Relaxed surfaces of AlNbN2 (P63/mmc)

Miller indices refer to the conventional cell with roughly a = 2.9 Å, c = 10.2 Å. A slab's termination, or an adsorbate's site, needn't be the most stable one. Unless it was free, the lattice is the bulk crystal's, which may come from another functional.

A (10-10) slab (10 Al, 20 N and 10 Nb atoms), relaxed in r2SCAN:
40
Lattice="2.9193 0 0 0 10.2461 0 0 0 28.2638" pbc="T T F"
Nb 1.46 7.685 7.52
N 0 6.243 8.282
N 0 9.126 8.282
Al 1.46 5.204 9.172
Al 1.46 10.165 9.172
N 0 1.105 9.889
N 0 4.018 9.889
Nb 0 7.685 9.964
Nb 1.46 2.562 10.643
N 1.46 6.263 10.825
N 1.46 9.106 10.825
Al 0 0.013 11.604
Al 0 5.11 11.604
N 1.46 1.149 12.398
N 1.46 3.974 12.398
Nb 1.46 7.685 12.497
Nb 0 2.562 13.232
N 0 6.243 13.324
N 0 9.126 13.324
Al 1.46 0 14.132
Al 1.46 5.123 14.132
N 0 1.12 14.94
N 0 4.003 14.94
Nb 0 7.685 15.032
Nb 1.46 2.562 15.767
N 1.46 6.273 15.866
N 1.46 9.097 15.866
Al 0 5.136 16.66
Al 0 10.233 16.66
N 1.46 1.14 17.438
N 1.46 3.983 17.438
Nb 1.46 7.685 17.62
Nb 0 2.562 18.3
N 0 6.228 18.374
N 0 9.141 18.374
Al 1.46 0.081 19.092
Al 1.46 5.042 19.092
N 0 1.12 19.982
N 0 4.003 19.982
Nb 1.46 2.562 20.744

A (10-11) slab (20 Al, 40 N and 20 Nb atoms), relaxed in r2SCAN:
80
Lattice="5.8386 0 0 1.4597 10.5535 0 0 0 27.0529" pbc="T T F"
Al 1.46 10.54 7.627
Nb 2.977 7.81 7.69
Nb 5.779 7.812 7.69
N 1.458 6.256 8.068
N 4.38 6.255 8.094
N 1.379 0.906 8.535
N 4.459 0.905 8.534
Al 2.906 4.998 8.736
Al 5.851 4.997 8.731
N 4.378 8.938 8.768
N 1.46 9.001 8.841
N 1.467 3.714 9.146
N 4.371 3.72 9.136
Nb 2.919 2.05 9.468
Nb 5.838 2.107 9.572
Al 2.955 9.982 9.804
Al 5.803 9.982 9.804
Nb 4.379 7.235 10.114
Nb 1.459 7.269 10.071
N 2.918 5.686 10.576
N 5.84 5.682 10.573
N 2.919 0.307 10.887
N 5.838 0.314 10.933
Al 1.467 4.34 11.074
Al 4.371 4.335 11.069
N 2.924 8.449 11.228
N 5.834 8.449 11.228
N 2.92 3.065 11.57
N 5.838 3.071 11.595
Nb 1.463 1.49 12.052
Nb 4.376 1.489 12.051
Al 4.378 9.348 12.3
Al 1.46 9.359 12.286
Nb 2.918 6.648 12.544
Nb 5.84 6.646 12.542
N 1.46 5.049 12.997
N 4.379 5.05 12.997
N 2.922 10.238 13.365
N 5.836 10.241 13.363
Al 2.92 3.762 13.526
Al 5.838 3.763 13.527
N 1.457 7.841 13.688
N 4.382 7.838 13.69
N 1.459 2.476 14.056
N 4.379 2.475 14.056
Nb 2.918 0.879 14.511
Nb 5.84 0.877 14.509
Al 2.919 8.719 14.767
Al 5.84 8.731 14.753
Nb 1.457 6.036 15.001
Nb 4.382 6.036 15.001
N 2.92 4.454 15.458
N 5.838 4.46 15.483
N 1.455 9.629 15.824
N 4.384 9.63 15.825
Al 1.452 3.185 15.979
Al 4.387 3.19 15.984
N 2.919 7.211 16.12
N 5.839 7.218 16.166
N 2.918 1.843 16.48
N 5.84 1.839 16.477
Nb 4.379 0.29 16.939
Nb 1.46 0.256 16.982
Al 1.424 8.097 17.249
Al 4.415 8.097 17.249
Nb 2.92 5.419 17.481
Nb 5.839 5.475 17.585
N 1.453 3.811 17.907
N 4.387 3.805 17.917
N 2.919 9.078 18.211
Al 2.907 2.528 18.322
Al 5.852 2.527 18.317
N 5.839 9.141 18.285
N 1.54 6.619 18.518
N 4.299 6.62 18.519
N 1.461 1.269 18.985
N 4.378 1.27 18.959
Al 2.919 7.539 19.426
Nb 4.438 10.267 19.363
Nb 7.24 10.268 19.363

A (20-21) slab (18 Al, 36 N and 18 Nb atoms), relaxed in r2SCAN with the first 29 atoms held:
72
Lattice="2.9193 0 0 1.4597 20.6477 0 0 0 27.535" pbc="T T F"
N 1.46 0.396 11.605
N 1.46 15.855 11.814
Al 2.919 9.55 11.886
N 1.46 3.244 11.957
N 1.46 18.704 12.166
Nb 1.46 6.904 12.408
Al 2.919 14.634 12.513
Nb 2.919 1.717 12.617
N 1.46 10.565 12.86
N 2.919 5.377 13.069
Al 2.919 19.719 13.14
N 1.46 13.413 13.211
N 2.919 8.226 13.42
Nb 1.46 17.074 13.663
Al 1.46 4.156 13.768
Nb 2.919 11.886 13.872
N 2.919 0.086 14.115
N 2.919 15.546 14.324
Al 1.46 9.24 14.395
N 2.919 2.935 14.466
N 2.919 18.395 14.675
Nb 2.919 6.595 14.918
Al 1.46 14.325 15.022
Nb 1.46 1.407 15.127
N 2.919 10.255 15.369
N 1.46 5.067 15.578
Al 1.46 19.409 15.649
N 2.919 13.104 15.721
N 1.46 7.916 15.93
Nb 1.46 7.497 7.504
N 2.919 5.966 8.078
Al 2.919 20.213 8.28
N 2.919 8.847 8.427
Nb 1.46 17.662 8.679
Al 1.46 4.824 8.858
N 2.919 0.654 9.102
N 2.919 16.13 9.299
N 2.919 3.557 9.447
Al 1.46 9.77 9.458
N 2.919 18.958 9.75
Nb 2.919 7.204 9.917
Nb 1.46 2.025 10.042
Al 1.46 14.995 10.074
N 2.919 10.853 10.337
N 1.46 5.69 10.596
N 2.919 13.732 10.69
Al 1.46 20.02 10.665
N 1.46 8.513 10.939
Nb 2.919 17.369 11.151
Al 2.919 4.455 11.278
Nb 1.46 12.202 11.285
Nb 2.919 16.758 16.245
Al 2.919 3.899 16.29
Nb 1.46 11.572 16.367
N 2.919 20.439 16.587
N 1.46 15.233 16.839
N 1.46 2.583 16.937
Al 2.919 8.89 17.064
N 1.46 18.1 17.19
Al 2.919 13.97 17.441
Nb 2.919 1.095 17.614
Nb 1.46 6.335 17.557
N 1.46 10.054 17.876
N 2.919 4.682 18.118
Al 2.919 19.179 18.073
N 1.46 12.84 18.222
N 2.919 7.435 18.285
Al 1.46 3.496 18.682
Nb 2.919 11.323 18.788
N 1.46 20.089 19.105
N 2.919 2.28 19.464
Nb 1.46 0.782 20.028

A (10-13) slab (24 Al, 48 N and 24 Nb atoms), relaxed in r2SCAN:
96
Lattice="5.8386 0 0 1.4597 12.7479 0 0 0 26.9723" pbc="T T F"
Al 5.836 0 7.648
N 4.356 10.547 8.125
N 1.446 10.879 8.129
Nb 1.449 2.562 8.259
Nb 4.386 2.563 8.259
N 5.836 4.245 8.374
N 2.922 4.261 8.367
N 5.872 7.045 8.368
N 2.901 7.084 8.373
Al 1.47 5.661 8.486
Al 4.377 5.659 8.496
Nb 4.422 8.722 8.607
Nb 1.426 8.752 8.603
N 1.437 0.496 8.797
N 4.394 0.497 8.795
Al 5.757 11.264 9.243
Al 2.967 11.244 9.262
N 2.899 9.303 10.119
N 5.853 9.295 10.131
Nb 2.917 1.053 10.234
Nb 5.837 1.069 10.3
N 1.461 2.726 10.387
N 4.375 2.726 10.387
Al 2.92 4.132 10.423
Al 5.839 4.135 10.426
N 1.463 5.526 10.453
N 4.378 5.53 10.456
Nb 2.916 7.186 10.619
Nb 5.845 7.174 10.631
N 4.379 11.641 10.736
N 1.461 11.682 10.799
Al 1.46 9.788 11.438
Al 4.375 9.761 11.444
N 1.461 7.83 12.148
N 4.379 7.83 12.146
Nb 2.922 12.304 12.288
Nb 5.835 12.303 12.286
N 2.92 1.217 12.464
N 5.837 1.217 12.484
Al 1.465 2.614 12.483
Al 4.373 2.615 12.488
N 2.921 4.009 12.454
N 5.838 4.008 12.452
Nb 4.378 5.671 12.649
Nb 1.461 5.668 12.65
N 2.92 10.151 12.797
N 5.837 10.151 12.796
Al 2.917 8.234 13.486
Al 5.841 8.237 13.486
N 2.921 6.32 14.176
N 5.838 6.319 14.176
Nb 1.458 10.802 14.322
Nb 4.38 10.8 14.323
Al 2.925 1.108 14.485
Al 5.833 1.109 14.489
N 1.461 2.506 14.488
N 4.378 2.505 14.508
N 2.92 12.463 14.52
N 5.837 12.461 14.519
Nb 2.923 4.168 14.687
Nb 5.836 4.166 14.685
N 1.458 8.641 14.825
N 4.379 8.64 14.826
Al 1.459 6.683 15.534
Al 4.383 6.709 15.528
N 1.458 4.789 16.174
N 4.379 4.83 16.236
Nb 2.913 9.296 16.342
Nb 5.842 9.284 16.353
N 1.456 10.945 16.519
N 4.38 10.941 16.517
Al 2.919 12.336 16.547
Al 5.838 12.339 16.549
N 2.923 0.997 16.586
N 5.837 0.997 16.586
Nb 1.462 2.654 16.672
Nb 4.382 2.669 16.738
N 2.905 7.176 16.841
N 5.859 7.168 16.853
Al 3.001 5.206 17.729
Al 5.791 5.227 17.71
N 2.904 3.226 18.177
N 5.861 3.227 18.175
Nb 1.493 7.719 18.37
Nb 4.336 7.749 18.365
Al 1.449 10.81 18.487
Al 4.381 10.811 18.477
N 2.886 9.426 18.604
N 5.857 9.386 18.599
N 2.922 12.226 18.599
N 5.836 12.209 18.605
Nb 2.912 1.159 18.713
Nb 5.85 1.161 18.714
N 1.473 5.592 18.843
N 4.402 5.924 18.847
Al 1.462 3.723 19.324
